Relaxed structures from a DFT study of the reaction C-H* + SiMe3(NMe2) → C-SiMe3* + HNMe2 (ligand exchange on a hydrogen-ended surface) on diamond(111), with one H on each top C atom

They can include metastable forms and reference structures, such as a clean host or a free molecule. Learned potentials proposed many of the starting structures, and made any amorphous part.

A slab (C101H47NSi), relaxed in r2SCAN+rVV10 with the first 48 atoms held:
150
Lattice="10.0616 0 0 -5.0308 8.7136 0 0 0 25" pbc="T T F"
H 1.258 0.726 6
H 3.773 0.726 6
H 6.288 0.726 6
H 8.804 0.726 6
H 0 2.905 6
H 2.515 2.905 6
H 5.031 2.905 6
H 7.546 2.905 6
H -1.258 5.083 6
H 1.258 5.083 6
H 3.773 5.083 6
H 6.288 5.083 6
H -2.515 7.261 6
H 0 7.261 6
H 2.515 7.261 6
H 5.031 7.261 6
C 1.258 0.726 7.101
C 3.773 0.726 7.101
C 6.288 0.726 7.101
C 8.804 0.726 7.101
C 0 2.905 7.101
C 2.515 2.905 7.101
C 5.031 2.905 7.101
C 7.546 2.905 7.101
C -1.258 5.083 7.101
C 1.258 5.083 7.101
C 3.773 5.083 7.101
C 6.288 5.083 7.101
C -2.515 7.261 7.101
C 0 7.261 7.101
C 2.515 7.261 7.101
C 5.031 7.261 7.101
C 0 0 7.615
C 2.515 0 7.615
C 5.031 0 7.615
C 7.546 0 7.615
C -1.258 2.178 7.615
C 1.258 2.178 7.615
C 3.773 2.178 7.615
C 6.288 2.178 7.615
C -2.515 4.357 7.615
C 0 4.357 7.615
C 2.515 4.357 7.615
C 5.031 4.357 7.615
C -3.773 6.535 7.615
C -1.258 6.535 7.615
C 1.258 6.535 7.615
C 3.773 6.535 7.615
C 0 0 9.155
C 2.515 0 9.155
C 5.031 0 9.155
C 7.546 0 9.155
C -1.258 2.178 9.155
C 1.258 2.178 9.155
C 3.773 2.178 9.155
C 6.288 2.178 9.155
C -2.515 4.357 9.155
C 0 4.357 9.155
C 2.515 4.357 9.155
C 5.031 4.357 9.155
C -3.773 6.535 9.155
C -1.258 6.535 9.155
C 1.258 6.535 9.155
C 3.773 6.535 9.155
C 0 1.452 9.667
C 2.516 1.452 9.667
C 5.031 1.452 9.668
C 7.546 1.452 9.667
C -1.258 3.631 9.668
C 1.258 3.631 9.668
C 3.773 3.631 9.667
C 6.289 3.631 9.667
C -2.515 5.809 9.668
C 0 5.809 9.667
C 2.516 5.809 9.668
C 5.031 5.809 9.668
C -3.773 7.987 9.667
C -1.258 7.987 9.668
C 1.258 7.987 9.667
C 3.773 7.987 9.667
C 0 1.452 11.215
C 2.516 1.452 11.212
C 5.03 1.452 11.215
C 7.546 1.452 11.214
C -1.258 3.631 11.215
C 1.258 3.63 11.216
C 3.773 3.63 11.214
C 6.288 3.631 11.215
C -2.515 5.809 11.215
C 0 5.809 11.215
C 2.515 5.809 11.215
C 5.031 5.809 11.216
C -3.773 7.988 11.215
C -1.258 7.988 11.215
C 1.258 7.987 11.215
C 3.773 7.987 11.215
C 1.259 0.726 11.702
C 3.772 0.727 11.703
C 6.288 0.726 11.702
C 8.803 0.726 11.7
C 0 2.904 11.702
C 2.516 2.903 11.702
C 5.031 2.905 11.701
C 7.546 2.904 11.702
C -1.258 5.083 11.703
C 1.258 5.083 11.702
C 3.773 5.082 11.702
C 6.289 5.083 11.702
C -2.516 7.261 11.702
C 0 7.261 11.701
C 2.516 7.261 11.702
C 5.031 7.262 11.702
H 1.272 0.73 12.805
H 3.761 0.731 12.805
H 6.29 0.725 12.807
H 8.798 0.727 12.804
H -0.004 2.901 12.806
H 2.522 2.893 12.806
H 5.03 2.907 12.805
H 7.546 2.903 12.807
H -1.256 5.083 12.808
H 1.257 5.088 12.806
H 3.772 5.081 12.808
H 6.289 5.082 12.807
H -2.517 7.262 12.805
H 0.002 7.26 12.806
H 2.516 7.262 12.807
H 5.032 7.263 12.807
H 1.274 3.582 14.625
H -0.029 0.527 14.651
H 4.82 1.527 14.778
H -1.179 8.067 14.765
H 3.923 2.91 15.409
H -2.799 7.799 15.413
N 2.891 1.08 15.472
C 4.121 1.847 15.56
C -1.878 8.368 15.555
C 0.005 0.662 15.734
C 1.229 3.483 15.711
H 9.135 1.147 16.037
H 0.249 3.844 16.036
H 1.977 4.152 16.141
Si 1.464 1.709 16.248
H 5.048 8.386 16.196
H 4.636 1.725 16.528
H -1.43 8.066 16.517
C 1.608 1.663 18.119
H 1.758 0.643 18.482
H 2.45 2.266 18.469
H 0.705 2.052 18.598

A slab (C101H47NSi), relaxed in r2SCAN+rVV10 with the first 48 atoms held:
150
Lattice="10.0616 0 0 -5.0308 8.7136 0 0 0 25" pbc="T T F"
H 1.258 0.726 6
H 3.773 0.726 6
H 6.288 0.726 6
H 8.804 0.726 6
H 0 2.905 6
H 2.515 2.905 6
H 5.031 2.905 6
H 7.546 2.905 6
H -1.258 5.083 6
H 1.258 5.083 6
H 3.773 5.083 6
H 6.288 5.083 6
H -2.515 7.261 6
H 0 7.261 6
H 2.515 7.261 6
H 5.031 7.261 6
C 1.258 0.726 7.101
C 3.773 0.726 7.101
C 6.288 0.726 7.101
C 8.804 0.726 7.101
C 0 2.905 7.101
C 2.515 2.905 7.101
C 5.031 2.905 7.101
C 7.546 2.905 7.101
C -1.258 5.083 7.101
C 1.258 5.083 7.101
C 3.773 5.083 7.101
C 6.288 5.083 7.101
C -2.515 7.261 7.101
C 0 7.261 7.101
C 2.515 7.261 7.101
C 5.031 7.261 7.101
C 0 0 7.615
C 2.515 0 7.615
C 5.031 0 7.615
C 7.546 0 7.615
C -1.258 2.178 7.615
C 1.258 2.178 7.615
C 3.773 2.178 7.615
C 6.288 2.178 7.615
C -2.515 4.357 7.615
C 0 4.357 7.615
C 2.515 4.357 7.615
C 5.031 4.357 7.615
C -3.773 6.535 7.615
C -1.258 6.535 7.615
C 1.258 6.535 7.615
C 3.773 6.535 7.615
C 0 0 9.155
C 2.515 0 9.155
C 5.031 0 9.155
C 7.546 0 9.155
C -1.258 2.178 9.155
C 1.258 2.178 9.155
C 3.773 2.178 9.155
C 6.288 2.178 9.155
C -2.515 4.357 9.155
C 0 4.357 9.155
C 2.515 4.357 9.155
C 5.031 4.357 9.155
C -3.773 6.535 9.155
C -1.258 6.535 9.155
C 1.258 6.535 9.155
C 3.773 6.535 9.155
C 0 1.452 9.668
C 2.516 1.452 9.668
C 5.031 1.452 9.668
C 7.546 1.452 9.667
C -1.258 3.631 9.667
C 1.258 3.631 9.667
C 3.773 3.631 9.668
C 6.288 3.63 9.667
C -2.515 5.809 9.667
C 0 5.809 9.667
C 2.516 5.809 9.668
C 5.031 5.809 9.668
C -3.773 7.987 9.667
C -1.258 7.988 9.668
C 1.258 7.988 9.667
C 3.773 7.987 9.667
C 0 1.452 11.215
C 2.515 1.452 11.215
C 5.031 1.452 11.216
C 7.546 1.452 11.215
C -1.258 3.63 11.214
C 1.258 3.631 11.215
C 3.773 3.631 11.215
C 6.289 3.631 11.215
C -2.515 5.81 11.215
C 0 5.809 11.215
C 2.515 5.809 11.216
C 5.031 5.809 11.216
C -3.773 7.988 11.212
C -1.258 7.987 11.215
C 1.258 7.987 11.215
C 3.773 7.987 11.214
C 1.258 0.725 11.703
C 3.773 0.726 11.702
C 6.289 0.726 11.702
C 8.803 0.726 11.701
C 0 2.904 11.701
C 2.515 2.905 11.701
C 5.031 2.905 11.703
C 7.546 2.905 11.702
C -1.258 5.082 11.701
C 1.258 5.083 11.703
C 3.773 5.083 11.703
C 6.29 5.083 11.701
C -2.517 7.263 11.702
C 0 7.262 11.702
C 2.516 7.261 11.702
C 5.031 7.262 11.702
H 1.262 0.714 12.806
H 3.771 0.725 12.806
H 6.29 0.724 12.808
H 8.801 0.724 12.805
H -0.001 2.907 12.806
H 2.516 2.907 12.805
H 5.03 2.905 12.808
H 7.547 2.906 12.807
H -1.257 5.077 12.805
H 1.259 5.081 12.807
H 3.772 5.081 12.808
H 6.295 5.08 12.805
H -2.528 7.273 12.805
H 0.003 7.264 12.806
H 2.516 7.262 12.807
H 5.035 7.269 12.806
H -1.399 6.495 14.575
H 5.411 5.862 14.689
H -0.023 1.124 14.77
H 2.282 1.715 14.821
H 4.467 8.26 15.348
C 0.139 0.36 15.54
H 3.479 0.614 15.507
N -3.523 8.592 15.484
C 2.454 0.974 15.612
C -1.451 6.521 15.665
C 5.617 5.831 15.761
H 5.951 4.819 16.003
H -1.239 5.513 16.033
H -0.649 7.173 16.023
Si -3.137 7.075 16.247
H 4.674 5.996 16.288
H -0.118 0.817 16.51
H 2.372 1.502 16.577
C -3.099 7.222 18.117
H -2.362 7.96 18.443
H -4.07 7.525 18.515
H -2.836 6.27 18.585

A slab (C101H47NSi), relaxed in r2SCAN+rVV10 with the first 48 atoms held:
150
Lattice="10.0616 0 0 -5.0308 8.7136 0 0 0 25" pbc="T T F"
H 1.258 0.726 6
H 3.773 0.726 6
H 6.288 0.726 6
H 8.804 0.726 6
H 0 2.905 6
H 2.515 2.905 6
H 5.031 2.905 6
H 7.546 2.905 6
H -1.258 5.083 6
H 1.258 5.083 6
H 3.773 5.083 6
H 6.288 5.083 6
H -2.515 7.261 6
H 0 7.261 6
H 2.515 7.261 6
H 5.031 7.261 6
C 1.258 0.726 7.101
C 3.773 0.726 7.101
C 6.288 0.726 7.101
C 8.804 0.726 7.101
C 0 2.905 7.101
C 2.515 2.905 7.101
C 5.031 2.905 7.101
C 7.546 2.905 7.101
C -1.258 5.083 7.101
C 1.258 5.083 7.101
C 3.773 5.083 7.101
C 6.288 5.083 7.101
C -2.515 7.261 7.101
C 0 7.261 7.101
C 2.515 7.261 7.101
C 5.031 7.261 7.101
C 0 0 7.615
C 2.515 0 7.615
C 5.031 0 7.615
C 7.546 0 7.615
C -1.258 2.178 7.615
C 1.258 2.178 7.615
C 3.773 2.178 7.615
C 6.288 2.178 7.615
C -2.515 4.357 7.615
C 0 4.357 7.615
C 2.515 4.357 7.615
C 5.031 4.357 7.615
C -3.773 6.535 7.615
C -1.258 6.535 7.615
C 1.258 6.535 7.615
C 3.773 6.535 7.615
C 0 0 9.155
C 2.515 0 9.155
C 5.031 0 9.155
C 7.546 0 9.155
C -1.258 2.179 9.155
C 1.258 2.178 9.155
C 3.773 2.178 9.155
C 6.288 2.178 9.155
C -2.515 4.357 9.155
C 0 4.357 9.155
C 2.515 4.357 9.155
C 5.031 4.357 9.155
C -3.773 6.535 9.155
C -1.258 6.535 9.155
C 1.258 6.535 9.155
C 3.773 6.535 9.155
C 0 1.452 9.667
C 2.515 1.452 9.667
C 5.031 1.452 9.668
C 7.546 1.452 9.667
C -1.258 3.631 9.668
C 1.258 3.631 9.667
C 3.773 3.631 9.667
C 6.289 3.63 9.667
C -2.515 5.809 9.667
C 0 5.809 9.668
C 2.516 5.809 9.668
C 5.031 5.809 9.668
C -3.773 7.987 9.667
C -1.258 7.987 9.668
C 1.258 7.987 9.668
C 3.773 7.987 9.667
C 0 1.452 11.214
C 2.515 1.452 11.215
C 5.031 1.452 11.215
C 7.546 1.452 11.215
C -1.257 3.631 11.216
C 1.258 3.631 11.215
C 3.773 3.631 11.215
C 6.289 3.63 11.214
C -2.515 5.809 11.214
C 0 5.809 11.215
C 2.516 5.809 11.216
C 5.031 5.809 11.215
C -3.773 7.987 11.212
C -1.258 7.987 11.216
C 1.258 7.987 11.215
C 3.774 7.987 11.215
C 1.257 0.725 11.701
C 3.773 0.727 11.702
C 6.289 0.726 11.702
C 8.804 0.727 11.7
C 0 2.904 11.702
C 2.516 2.905 11.701
C 5.031 2.905 11.702
C 7.546 2.904 11.702
C -1.258 5.083 11.702
C 1.258 5.083 11.703
C 3.774 5.083 11.702
C 6.289 5.082 11.7
C -2.517 7.261 11.702
C 0 7.261 11.703
C 2.516 7.262 11.703
C 5.032 7.262 11.703
H 1.254 0.713 12.804
H 3.772 0.733 12.806
H 6.288 0.726 12.807
H 8.805 0.73 12.804
H 0 2.904 12.807
H 2.518 2.908 12.805
H 5.031 2.905 12.807
H 7.546 2.904 12.807
H -1.259 5.084 12.807
H 1.258 5.082 12.808
H 3.773 5.082 12.807
H 6.293 5.081 12.803
H -2.527 7.261 12.806
H 0.004 7.26 12.807
H 2.516 7.262 12.808
H 5.038 7.268 12.807
H 1.6 1.875 14.642
H -1.317 8.072 14.622
H 5.468 5.825 14.756
H 4.082 8.618 14.82
H -2.949 6.065 15.334
C 6.065 6.28 15.554
N -4.219 7.712 15.603
C 1.61 1.797 15.731
C 4.436 8.088 15.713
C -1.335 8.236 15.701
H 3.813 7.198 15.834
H 4.433 0.298 15.93
H 0.635 2.128 16.097
H 2.356 2.5 16.11
H -0.999 7.317 16.187
Si 2.003 0.056 16.288
H 5.804 5.767 16.494
H 9.268 0.018 16.578
C 1.987 0.022 18.165
H -2.843 7.73 18.544
H 1.022 0.34 18.567
H 2.749 0.688 18.579

A slab (C101H47NSi), relaxed in r2SCAN+rVV10 with the first 48 atoms held:
150
Lattice="10.0616 0 0 -5.0308 8.7136 0 0 0 25" pbc="T T F"
H 1.258 0.726 6
H 3.773 0.726 6
H 6.288 0.726 6
H 8.804 0.726 6
H 0 2.904 6
H 2.515 2.904 6
H 5.031 2.904 6
H 7.546 2.904 6
H -1.258 5.083 6
H 1.258 5.083 6
H 3.773 5.083 6
H 6.288 5.083 6
H -2.515 7.261 6
H 0 7.261 6
H 2.515 7.261 6
H 5.031 7.261 6
C 1.258 0.726 7.101
C 3.773 0.726 7.101
C 6.288 0.726 7.101
C 8.804 0.726 7.101
C 0 2.904 7.101
C 2.515 2.904 7.101
C 5.031 2.904 7.101
C 7.546 2.904 7.101
C -1.258 5.083 7.101
C 1.258 5.083 7.101
C 3.773 5.083 7.101
C 6.288 5.083 7.101
C -2.515 7.261 7.101
C 0 7.261 7.101
C 2.515 7.261 7.101
C 5.031 7.261 7.101
C 0 0 7.614
C 2.515 0 7.614
C 5.031 0 7.614
C 7.546 0 7.614
C -1.258 2.178 7.614
C 1.258 2.178 7.614
C 3.773 2.178 7.614
C 6.288 2.178 7.614
C -2.515 4.357 7.614
C 0 4.357 7.614
C 2.515 4.357 7.614
C 5.031 4.357 7.614
C -3.773 6.535 7.614
C -1.258 6.535 7.614
C 1.258 6.535 7.614
C 3.773 6.535 7.614
C 0 0 9.155
C 2.515 0 9.154
C 5.03 0 9.155
C 7.546 0 9.155
C -1.258 2.178 9.155
C 1.258 2.178 9.155
C 3.773 2.178 9.154
C 6.288 2.178 9.155
C -2.515 4.357 9.155
C 0 4.357 9.155
C 2.515 4.357 9.155
C 5.031 4.357 9.155
C -3.773 6.535 9.155
C -1.258 6.535 9.155
C 1.258 6.535 9.155
C 3.773 6.535 9.155
C 0 1.452 9.667
C 2.515 1.452 9.666
C 5.03 1.452 9.667
C 7.546 1.452 9.666
C -1.258 3.631 9.667
C 1.258 3.63 9.668
C 3.773 3.631 9.667
C 6.288 3.631 9.667
C -2.515 5.809 9.667
C 0 5.809 9.667
C 2.515 5.809 9.667
C 5.031 5.809 9.667
C -3.773 7.987 9.667
C -1.258 7.987 9.667
C 1.258 7.987 9.667
C 3.773 7.987 9.667
C 0 1.452 11.215
C 2.515 1.452 11.212
C 5.03 1.452 11.215
C 7.546 1.452 11.214
C -1.258 3.63 11.215
C 1.258 3.63 11.216
C 3.773 3.63 11.214
C 6.288 3.631 11.215
C -2.516 5.809 11.215
C 0 5.809 11.214
C 2.515 5.809 11.215
C 5.031 5.809 11.216
C -3.773 7.988 11.214
C -1.258 7.988 11.215
C 1.258 7.987 11.214
C 3.773 7.987 11.215
C 1.259 0.726 11.701
C 3.772 0.726 11.703
C 6.288 0.726 11.701
C 8.803 0.726 11.7
C -0.001 2.903 11.702
C 2.516 2.903 11.702
C 5.031 2.905 11.701
C 7.546 2.904 11.701
C -1.258 5.083 11.702
C 1.258 5.083 11.702
C 3.773 5.082 11.702
C 6.289 5.083 11.702
C -2.516 7.261 11.701
C 0 7.261 11.701
C 2.515 7.261 11.702
C 5.031 7.262 11.702
H 1.271 0.729 12.805
H 3.76 0.731 12.805
H 6.291 0.724 12.806
H 8.796 0.726 12.803
H -0.004 2.901 12.806
H 2.522 2.893 12.805
H 5.03 2.908 12.805
H 7.547 2.904 12.806
H -1.257 5.084 12.807
H 1.257 5.087 12.806
H 3.772 5.081 12.807
H 6.289 5.082 12.807
H -2.518 7.262 12.805
H 0.002 7.26 12.805
H 2.516 7.261 12.807
H 5.032 7.263 12.807
H 1.349 3.566 14.644
H -0.04 0.579 14.664
H 4.856 1.456 14.766
H -1.178 8.005 14.765
H 3.981 2.853 15.395
N 2.927 1.036 15.478
H -2.784 7.761 15.453
C 4.166 1.789 15.551
C -1.855 8.322 15.568
C 1.305 3.464 15.731
C 0.03 0.668 15.75
H 9.174 1.146 16.104
H 0.333 3.841 16.06
H 2.067 4.119 16.16
H 5.082 8.373 16.17
Si 1.513 1.685 16.261
H 4.688 1.666 16.515
H -1.389 8.026 16.523
C 1.662 1.628 18.13
H 1.808 0.605 18.487
H 2.507 2.225 18.483
H 0.762 2.018 18.614

A slab (C99H40Si), relaxed in r2SCAN+rVV10 with the first 48 atoms held:
140
Lattice="10.0616 0 0 -5.0308 8.7136 0 0 0 25" pbc="T T F"
H 1.258 0.726 6
H 3.773 0.726 6
H 6.288 0.726 6
H 8.804 0.726 6
H 0 2.905 6
H 2.515 2.905 6
H 5.031 2.905 6
H 7.546 2.905 6
H -1.258 5.083 6
H 1.258 5.083 6
H 3.773 5.083 6
H 6.288 5.083 6
H -2.515 7.261 6
H 0 7.261 6
H 2.515 7.261 6
H 5.031 7.261 6
C 1.258 0.726 7.101
C 3.773 0.726 7.101
C 6.288 0.726 7.101
C 8.804 0.726 7.101
C 0 2.905 7.101
C 2.515 2.905 7.101
C 5.031 2.905 7.101
C 7.546 2.905 7.101
C -1.258 5.083 7.101
C 1.258 5.083 7.101
C 3.773 5.083 7.101
C 6.288 5.083 7.101
C -2.515 7.261 7.101
C 0 7.261 7.101
C 2.515 7.261 7.101
C 5.031 7.261 7.101
C 0 0 7.615
C 2.515 0 7.615
C 5.031 0 7.615
C 7.546 0 7.615
C -1.258 2.178 7.615
C 1.258 2.178 7.615
C 3.773 2.178 7.615
C 6.288 2.178 7.615
C -2.515 4.357 7.615
C 0 4.357 7.615
C 2.515 4.357 7.615
C 5.031 4.357 7.615
C -3.773 6.535 7.615
C -1.258 6.535 7.615
C 1.258 6.535 7.615
C 3.773 6.535 7.615
C 0.002 0.001 9.161
C 2.513 0.001 9.161
C 5.03 0 9.152
C 7.546 0 9.152
C -1.256 2.177 9.159
C 1.257 2.176 9.161
C 3.771 2.177 9.159
C 6.287 2.179 9.151
C -2.516 4.356 9.151
C 0 4.357 9.153
C 2.515 4.357 9.152
C 5.032 4.357 9.151
C -3.773 6.538 9.159
C -1.258 6.535 9.152
C 1.258 6.535 9.153
C 3.773 6.535 9.153
C 0.007 1.449 9.683
C 2.509 1.448 9.683
C 5.03 1.452 9.665
C 7.544 1.453 9.662
C -1.258 3.63 9.665
C 1.256 3.631 9.665
C 3.775 3.632 9.662
C 6.288 3.631 9.664
C -2.515 5.807 9.662
C 0 5.809 9.665
C 2.515 5.809 9.665
C 5.031 5.81 9.665
C -3.774 7.995 9.683
C -1.257 7.988 9.665
C 1.258 7.987 9.664
C 3.773 7.986 9.665
C 2.513 1.452 11.25
C 5.032 1.452 11.21
C 7.542 1.453 11.2
C -1.259 3.632 11.21
C 1.258 3.633 11.206
C 3.776 3.634 11.2
C 6.288 3.631 11.21
C -2.514 5.805 11.201
C 0 5.809 11.211
C 2.515 5.809 11.211
C 5.03 5.808 11.21
C -3.772 7.99 11.25
C -1.255 7.986 11.206
C 1.258 7.987 11.211
C 3.771 7.986 11.206
C 0.001 1.45 11.25
C 3.781 0.724 11.704
C 6.289 0.727 11.695
C 8.789 0.724 11.69
C -0.002 2.912 11.704
C 2.521 2.918 11.691
C 5.031 2.906 11.695
C 7.545 2.904 11.695
C -1.259 5.083 11.695
C 1.258 5.084 11.697
C 3.774 5.082 11.695
C 6.29 5.083 11.695
C -2.507 7.249 11.69
C 0.001 7.261 11.697
C 2.515 7.261 11.697
C 5.025 7.256 11.704
C 1.257 0.726 11.814
H 3.816 0.708 12.806
H 6.295 0.73 12.8
H 8.736 0.71 12.776
H 5.028 2.91 12.8
H 7.545 2.9 12.8
H -0.006 2.95 12.806
H 2.535 2.97 12.777
H -1.265 5.086 12.8
H 1.258 5.081 12.802
H 3.774 5.075 12.8
H 6.294 5.083 12.8
H -2.468 7.212 12.776
H 4.994 7.234 12.806
H -0.001 7.261 12.802
H 2.516 7.262 12.802
Si 1.257 0.726 13.873
H -0.987 1.78 14.512
H 3.293 2.141 14.512
H -3.557 6.966 14.505
H 9.005 0.019 14.651
H 1.804 3.083 14.653
H -2.003 7.793 14.656
C -0.409 0.891 14.765
C 2.234 2.085 14.766
C -3.083 7.913 14.765
H -0.152 0.963 15.827
H 2.169 1.825 15.828
H -3.282 8.095 15.826

A slab (C99H40Si), relaxed in r2SCAN+rVV10 with the first 48 atoms held:
140
Lattice="10.0616 0 0 -5.0308 8.7136 0 0 0 25" pbc="T T F"
H 1.258 0.726 6
H 3.773 0.726 6
H 6.288 0.726 6
H 8.804 0.726 6
H 0 2.904 6
H 2.515 2.904 6
H 5.031 2.904 6
H 7.546 2.904 6
H -1.258 5.083 6
H 1.258 5.083 6
H 3.773 5.083 6
H 6.288 5.083 6
H -2.515 7.261 6
H 0 7.261 6
H 2.515 7.261 6
H 5.031 7.261 6
C 1.258 0.726 7.101
C 3.773 0.726 7.101
C 6.288 0.726 7.101
C 8.804 0.726 7.101
C 0 2.904 7.101
C 2.515 2.904 7.101
C 5.031 2.904 7.101
C 7.546 2.904 7.101
C -1.258 5.083 7.101
C 1.258 5.083 7.101
C 3.773 5.083 7.101
C 6.288 5.083 7.101
C -2.515 7.261 7.101
C 0 7.261 7.101
C 2.515 7.261 7.101
C 5.031 7.261 7.101
C 0 0 7.614
C 2.515 0 7.614
C 5.031 0 7.614
C 7.546 0 7.614
C -1.258 2.178 7.614
C 1.258 2.178 7.614
C 3.773 2.178 7.614
C 6.288 2.178 7.614
C -2.515 4.357 7.614
C 0 4.357 7.614
C 2.515 4.357 7.614
C 5.031 4.357 7.614
C -3.773 6.535 7.614
C -1.258 6.535 7.614
C 1.258 6.535 7.614
C 3.773 6.535 7.614
C 0.002 0.001 9.161
C 2.513 0.001 9.161
C 5.03 0 9.152
C 7.546 0 9.152
C -1.256 2.177 9.159
C 1.257 2.176 9.161
C 3.771 2.177 9.159
C 6.287 2.179 9.151
C -2.515 4.356 9.151
C 0 4.356 9.152
C 2.515 4.357 9.152
C 5.032 4.357 9.151
C -3.773 6.538 9.159
C -1.258 6.535 9.152
C 1.258 6.535 9.153
C 3.773 6.535 9.152
C 0.007 1.449 9.682
C 2.509 1.448 9.682
C 5.03 1.452 9.665
C 7.544 1.453 9.661
C -1.258 3.63 9.665
C 1.256 3.631 9.664
C 3.775 3.632 9.661
C 6.288 3.631 9.663
C -2.515 5.807 9.661
C 0 5.809 9.664
C 2.515 5.809 9.664
C 5.031 5.81 9.665
C -3.774 7.995 9.682
C -1.257 7.988 9.664
C 1.258 7.987 9.664
C 3.773 7.986 9.664
C 0.001 1.45 11.25
C 2.512 1.452 11.249
C 5.032 1.452 11.21
C 7.542 1.453 11.2
C -1.259 3.632 11.21
C 1.257 3.633 11.205
C 3.776 3.634 11.2
C 6.288 3.631 11.21
C -2.514 5.805 11.2
C 0 5.809 11.211
C 2.515 5.809 11.211
C 5.03 5.808 11.21
C -3.772 7.99 11.249
C -1.256 7.986 11.205
C 1.258 7.987 11.211
C 3.771 7.986 11.206
C 3.781 0.724 11.704
C 6.289 0.727 11.695
C 8.789 0.724 11.69
C -0.002 2.912 11.704
C 2.521 2.918 11.69
C 5.03 2.906 11.695
C 7.545 2.904 11.695
C -1.259 5.083 11.695
C 1.258 5.083 11.696
C 3.774 5.082 11.695
C 6.29 5.083 11.695
C -2.507 7.249 11.69
C 0.001 7.261 11.696
C 2.515 7.261 11.696
C 5.025 7.256 11.704
C 1.258 0.726 11.813
H 3.815 0.708 12.806
H 6.295 0.73 12.8
H 8.736 0.71 12.776
H 5.028 2.91 12.799
H 7.544 2.9 12.799
H -0.006 2.95 12.806
H 2.534 2.97 12.776
H -1.264 5.086 12.8
H 1.258 5.081 12.801
H 3.774 5.075 12.8
H 6.294 5.083 12.799
H -2.468 7.212 12.776
H 4.994 7.234 12.806
H -0.002 7.261 12.801
H 2.516 7.262 12.801
Si 1.258 0.725 13.874
H -0.988 1.782 14.51
H 3.297 2.143 14.505
H -3.563 6.964 14.505
H 9.009 0.022 14.662
H 1.805 3.078 14.664
H -2.007 7.789 14.661
C -0.406 0.896 14.768
C 2.24 2.082 14.767
C -3.088 7.91 14.766
H -0.146 0.978 15.828
H 2.184 1.815 15.828
H -3.289 8.093 15.827

A slab (C99H40Si), relaxed in r2SCAN+rVV10 with the first 48 atoms held:
140
Lattice="10.0616 0 0 -5.0308 8.7136 0 0 0 25" pbc="T T F"
H 1.258 0.726 6
H 3.773 0.726 6
H 6.288 0.726 6
H 8.804 0.726 6
H 0 2.905 6
H 2.515 2.905 6
H 5.031 2.905 6
H 7.546 2.905 6
H -1.258 5.083 6
H 1.258 5.083 6
H 3.773 5.083 6
H 6.288 5.083 6
H -2.515 7.261 6
H 0 7.261 6
H 2.515 7.261 6
H 5.031 7.261 6
C 1.258 0.726 7.101
C 3.773 0.726 7.101
C 6.288 0.726 7.101
C 8.804 0.726 7.101
C 0 2.905 7.101
C 2.515 2.905 7.101
C 5.031 2.905 7.101
C 7.546 2.905 7.101
C -1.258 5.083 7.101
C 1.258 5.083 7.101
C 3.773 5.083 7.101
C 6.288 5.083 7.101
C -2.515 7.261 7.101
C 0 7.261 7.101
C 2.515 7.261 7.101
C 5.031 7.261 7.101
C 0 0 7.615
C 2.515 0 7.615
C 5.031 0 7.615
C 7.546 0 7.615
C -1.258 2.178 7.615
C 1.258 2.178 7.615
C 3.773 2.178 7.615
C 6.288 2.178 7.615
C -2.515 4.357 7.615
C 0 4.357 7.615
C 2.515 4.357 7.615
C 5.031 4.357 7.615
C -3.773 6.535 7.615
C -1.258 6.535 7.615
C 1.258 6.535 7.615
C 3.773 6.535 7.615
C 0.002 0.001 9.161
C 2.513 0.001 9.161
C 5.031 0 9.152
C 7.546 0 9.152
C -1.255 2.177 9.159
C 1.258 2.176 9.161
C 3.771 2.177 9.159
C 6.289 2.179 9.151
C -2.516 4.357 9.151
C 0 4.357 9.153
C 2.515 4.357 9.153
C 5.031 4.356 9.151
C -3.773 6.538 9.159
C -1.258 6.535 9.153
C 1.258 6.535 9.153
C 3.773 6.535 9.152
C 0.006 1.448 9.683
C 2.508 1.449 9.683
C 5.033 1.453 9.661
C 7.547 1.452 9.665
C -1.26 3.632 9.662
C 1.259 3.631 9.665
C 3.773 3.63 9.665
C 6.288 3.631 9.663
C -2.516 5.809 9.665
C 0 5.809 9.665
C 2.515 5.809 9.665
C 5.031 5.807 9.662
C -3.773 7.995 9.682
C -1.258 7.986 9.665
C 1.258 7.987 9.664
C 3.772 7.988 9.665
C 0.003 1.452 11.25
C 2.514 1.45 11.249
C 5.035 1.453 11.2
C 7.545 1.452 11.21
C -1.26 3.634 11.2
C 1.257 3.633 11.207
C 3.774 3.632 11.21
C 6.288 3.631 11.21
C -2.515 5.808 11.21
C 0 5.809 11.211
C 2.515 5.809 11.211
C 5.029 5.805 11.2
C -3.774 7.99 11.249
C -1.255 7.986 11.207
C 1.258 7.987 11.211
C 3.771 7.986 11.206
C 3.788 0.725 11.69
C 6.288 0.727 11.695
C 8.796 0.724 11.704
C -0.006 2.918 11.69
C 2.518 2.912 11.704
C 5.032 2.904 11.695
C 7.547 2.906 11.695
C -1.259 5.082 11.695
C 1.258 5.084 11.697
C 3.774 5.082 11.695
C 6.287 5.083 11.695
C 5.022 7.25 11.69
C -2.51 7.256 11.704
C 0.001 7.261 11.697
C 2.515 7.261 11.697
C 1.258 0.726 11.813
H 3.84 0.713 12.776
H 6.283 0.73 12.8
H 8.761 0.71 12.807
H 2.523 2.949 12.807
H 5.033 2.9 12.799
H 7.55 2.91 12.799
H -0.022 2.969 12.776
H -1.259 5.076 12.8
H 1.257 5.082 12.802
H 3.78 5.085 12.8
H 6.283 5.083 12.799
H -2.481 7.233 12.807
H 4.985 7.211 12.776
H 0 7.262 12.802
H 2.516 7.261 12.802
Si 1.259 0.725 13.876
H 3.511 1.743 14.539
H -0.745 2.175 14.536
H 6.032 6.976 14.525
H 0.759 3.099 14.639
H 4.483 7.82 14.641
H -1.457 8.691 14.629
C 2.93 0.849 14.769
C 0.319 2.109 14.771
C -4.499 7.93 14.768
H 2.675 0.893 15.833
H 0.4 1.859 15.834
H -4.318 8.118 15.831
